Relaxed crystal structures

FeGe3 (Cmce), relaxed in r2SCAN:
{"group": "Cmce", "cell": {"a": 15.647, "b": 5.759, "c": 5.756}, "sites": [["Fe", "8d", 0.0797, 0, 0], ["Ge", "8f", 0, 0.1514, 0.3482], ["Ge", "16g", 0.1679, 0.2496, 0.7469]]}
